Relaxed point defects in GaPtNi2 (P4/mmm)

Each is one defect in a periodic cell, named by the atoms that it adds and removes. Nearby atoms may have rearranged, and its site needn't be the most stable one. Unless it was free, the lattice is the bulk crystal's, which may come from another functional.

One Ga vacancy (Ga15Ni32Pt16, net moment 9.3 μB), relaxed in PBEsol:
63
Lattice="-7.3252 -7.3252 0 7.3252 -7.3252 0 0 7.3252 7.348" pbc="T T T"
Ga 0 -11.009 0
Pt -1.835 -9.16 0
Pt 1.835 -9.16 0
Ga -3.684 -7.325 0
Ga 0 -7.325 0
Ga 3.684 -7.325 0
Pt -5.54 -5.54 0
Pt -1.835 -5.49 0
Pt 1.835 -5.49 0
Pt 5.54 -5.54 0
Ga -3.663 -3.663 0
Ga 3.663 -3.663 0
Ga 0 -3.641 0
Pt -1.785 -1.785 0
Pt 1.785 -1.785 0
Ni -1.825 -11 1.826
Ni 1.825 -11 1.826
Ni -3.675 -9.15 1.826
Ni 0 -9.159 1.835
Ni 3.675 -9.15 1.826
Ni -1.834 -7.325 1.835
Ni 1.834 -7.325 1.835
Ni -3.675 -5.5 1.826
Ni 0 -5.491 1.835
Ni 3.675 -5.5 1.826
Ni -1.825 -3.651 1.826
Ni 1.825 -3.651 1.826
Ni 0 -1.809 1.834
Ni -1.809 0 1.834
Ni 1.809 0 1.834
Ni 0 1.809 1.834
Ga 0 -7.325 3.685
Pt -1.834 -5.491 3.667
Pt 1.834 -5.491 3.667
Ga -3.663 -3.663 3.674
Ga 0 -3.663 3.674
Ga 3.663 -3.663 3.674
Pt -5.491 -1.834 3.667
Pt -1.834 -1.834 3.681
Pt 1.834 -1.834 3.681
Pt 5.491 -1.834 3.667
Ga -3.663 0 3.674
Ga 0 0 3.663
Ga 3.663 0 3.674
Pt -1.834 1.834 3.681
Pt 1.834 1.834 3.681
Ga 0 3.663 3.674
Ni 0 -9.134 5.514
Ni -1.809 -7.325 5.514
Ni 1.809 -7.325 5.514
Ni 0 -5.516 5.514
Ni -1.825 -3.675 5.522
Ni 1.825 -3.675 5.522
Ni -3.675 -1.825 5.522
Ni 0 -1.834 5.513
Ni 3.675 -1.825 5.522
Ni -1.834 0 5.513
Ni 1.834 0 5.513
Ni -3.675 1.825 5.522
Ni 0 1.834 5.513
Ni 3.675 1.825 5.522
Ni -1.825 3.675 5.522
Ni 1.825 3.675 5.522
